Relaxed structures: Fm-3m Au(110) on R-3m KBiS2(10-14)

3 cells of Au(110) on 1 of KBiS2(10-14), with [001] along [1-210]; the film is strained by +0.3% and −0.1% in the plane and +0.0% along its normal. The learned potential PET-MAD placed the film on the substrate, for up to three pairs of terminations. DFT then relaxed up to 6 Å on each side of the interface, with the rest of the substrate held and the rest of the film rigid, and the same atoms of each slab alone.

The interface (24 Au, 7 Bi, 7 K and 14 S atoms), relaxed in r2SCAN+rVV10:
52
Lattice="4.1079 0 0 0 8.7516 0 0 0 44.8" pbc="T T F"
K 0.004 5.927 7.119
S 2.053 8.368 7.222
Bi 4.105 1.424 7.414
S 2.055 3.549 7.469
S 0.002 1.493 10.022
Bi 2.055 3.572 10.143
K 2.058 7.834 10.275
S 0.002 5.46 10.364
S 2.054 3.449 13.123
K 0 1.039 13.266
Bi 0 5.415 13.266
S 2.054 7.381 13.409
S 0 5.377 16.112
K 2.054 2.967 16.255
Bi 2.054 7.343 16.255
S 0 0.557 16.398
S 2.054 7.305 19.102
Bi 0 0.519 19.245
K 0 4.895 19.245
S 2.054 2.486 19.388
S 0.006 0.485 22.083
Bi 2.06 2.455 22.22
K 2.061 6.832 22.192
S 0.008 4.396 22.416
S 2.067 2.432 25.068
S 2.068 6.306 25.192
K 0.017 0.033 25.316
Bi 0.012 4.403 25.275
Au 2.085 2.85 27.575
Au 2.084 5.908 27.599
Au 2.083 0.003 27.881
Au 0.03 4.363 28.837
Au 0.031 1.484 28.992
Au 0.031 7.273 29.017
Au 2.086 2.917 30.418
Au 2.086 5.787 30.4
Au 2.087 8.73 30.611
Au 0.033 1.475 31.919
Au 0.033 4.351 31.883
Au 0.033 7.222 31.927
Au 2.087 2.889 33.365
Au 2.087 5.806 33.365
Au 2.087 8.723 33.365
Au 0.031 1.43 34.777
Au 0.031 4.348 34.777
Au 0.031 7.265 34.777
Au 2.086 2.884 36.36
Au 2.086 5.801 36.36
Au 2.086 8.719 36.36
Au 0.035 1.425 37.615
Au 0.035 4.342 37.615
Au 0.035 7.259 37.615

The slab of R-3m KBiS2(10-14) alone (7 Bi, 7 K and 14 S atoms), relaxed in r2SCAN+rVV10:
28
Lattice="4.1079 0 0 0 8.7516 0 0 0 32" pbc="T T F"
K 0.004 5.927 6.859
S 2.053 8.368 6.961
Bi 4.105 1.424 7.153
S 2.055 3.549 7.208
S 0.002 1.493 9.761
Bi 2.055 3.572 9.882
K 2.058 7.834 10.014
S 0.002 5.46 10.103
S 2.054 3.449 12.861
K 0 1.039 13.005
Bi 0 5.415 13.005
S 2.054 7.381 13.148
S 0 5.377 15.851
K 2.054 2.967 15.994
Bi 2.054 7.343 15.994
S 0 0.557 16.137
S 2.054 7.305 18.841
Bi 0 0.519 18.984
K 0 4.895 18.984
S 2.054 2.486 19.127
S 4.107 0.47 21.89
K 2.054 6.836 21.971
Bi 2.054 2.355 22.087
S 4.106 4.43 22.207
S 2.057 2.388 24.769
Bi 4.099 4.496 24.816
S 2.054 6.311 25.015
K 0.003 0.009 25.12

The strained slab of Fm-3m Au(110) alone (24 Au atoms), relaxed in r2SCAN+rVV10:
24
Lattice="4.1079 0 0 0 8.7516 0 0 0 23.04" pbc="T T F"
Au 2.095 2.894 6.554
Au 2.095 5.811 6.554
Au 2.095 8.728 6.554
Au 0.04 1.435 7.806
Au 0.04 4.352 7.806
Au 0.04 7.269 7.806
Au 2.094 2.893 9.361
Au 2.094 5.811 9.361
Au 2.094 8.728 9.361
Au 0.04 1.435 10.768
Au 0.04 4.352 10.768
Au 0.04 7.269 10.768
Au 2.093 2.893 12.263
Au 2.093 5.811 12.263
Au 2.093 8.728 12.263
Au 0.037 1.435 13.675
Au 0.037 4.352 13.675
Au 0.037 7.269 13.675
Au 2.092 2.889 15.258
Au 2.092 5.806 15.258
Au 2.092 8.723 15.258
Au 0.041 1.429 16.513
Au 0.041 4.347 16.513
Au 0.041 7.264 16.513
